Relaxed surfaces of Zr2Be2Zn (Cmmm)

Miller indices refer to the conventional cell with roughly a = 3.8 Å, b = 12.4 Å, c = 3.3 Å. A slab's termination, or an adsorbate's site, needn't be the most stable one. Unless it was free, the lattice is the bulk crystal's, which may come from another functional.

A (001) slab (6 Be, 3 Zn and 6 Zr atoms), relaxed in RPBE with the first 7 atoms held:
15
Lattice="3.8083 0 0 1.9042 6.2814 0 0 0 23.3167" pbc="T T F"
Zr 3.808 1.736 6.322
Zr 1.904 4.546 6.322
Zn 1.904 0 7.824
Be 1.904 2.552 7.916
Be 3.808 3.729 7.916
Zr 3.808 1.642 9.577
Zr 1.904 4.64 9.577
Zn 1.904 0 11.221
Be 1.904 2.561 11.222
Be 3.808 3.72 11.222
Zr 3.808 1.677 12.931
Zr 1.904 4.604 12.931
Zn 1.904 0 14.487
Be 1.904 2.552 14.543
Be 3.808 3.729 14.543

A (001) slab with H added as an adsorbate (12 Be, 1 H, 6 Zn and 12 Zr atoms), relaxed in RPBE with the first 16 atoms held:
31
Lattice="1.9042 6.2814 0 -7.6167 0 0 0 0 23.3167" pbc="T T F"
Zn -5.713 0 6.318
Zn -1.904 0 6.318
Be -5.713 2.553 6.264
Be -1.904 2.553 6.264
Be -3.808 3.728 6.264
Be 0 3.728 6.264
Zr -3.808 1.676 7.873
Zr 0 1.676 7.873
Zr -5.713 4.606 7.873
Zr -1.904 4.606 7.873
Zn -5.713 0 9.577
Zn -1.904 0 9.577
Be -5.713 2.566 9.577
Be -1.904 2.566 9.577
Be -3.808 3.715 9.577
Be 0 3.715 9.577
Zr -3.782 1.616 11.208
Zr -0.028 1.645 11.217
Zr -1.894 4.637 11.235
Zr -5.72 4.674 11.194
Be -5.711 2.574 12.753
Be -3.813 3.707 12.831
Zn -5.736 0.002 12.918
Be 0.008 3.739 12.896
Zn -1.876 0.019 13.029
Be -1.907 2.53 12.954
Zr -1.944 4.604 14.425
Zr -3.978 1.774 14.519
Zr 0.172 1.761 14.513
Zr -5.676 4.471 14.481
H -5.711 2.614 15.585

A (001) slab with H added as an adsorbate (12 Be, 1 H, 6 Zn and 12 Zr atoms), relaxed in RPBE with the first 16 atoms held:
31
Lattice="1.9042 6.2814 0 -7.6167 0 0 0 0 23.3167" pbc="T T F"
Zn -5.713 0 6.318
Zn -1.904 0 6.318
Be -5.713 2.553 6.264
Be -1.904 2.553 6.264
Be -3.808 3.728 6.264
Be 0 3.728 6.264
Zr -3.808 1.676 7.873
Zr 0 1.676 7.873
Zr -5.713 4.606 7.873
Zr -1.904 4.606 7.873
Zn -5.713 0 9.577
Zn -1.904 0 9.577
Be -5.713 2.566 9.577
Be -1.904 2.566 9.577
Be -3.808 3.715 9.577
Be 0 3.715 9.577
Zr -3.811 1.643 11.22
Zr 0.001 1.64 11.22
Zr -5.713 4.641 11.22
Zr -1.902 4.638 11.22
Zn -5.694 0.004 12.917
Be -5.722 2.557 12.919
Be -1.898 2.551 12.885
Be -3.814 3.73 12.885
Be 0.009 3.724 12.919
Zn -0.019 6.278 12.917
Zr -3.798 1.726 14.447
Zr -1.915 4.555 14.447
Zr -0.012 1.614 14.51
Zr -5.701 4.668 14.51
H 0 0 15.792
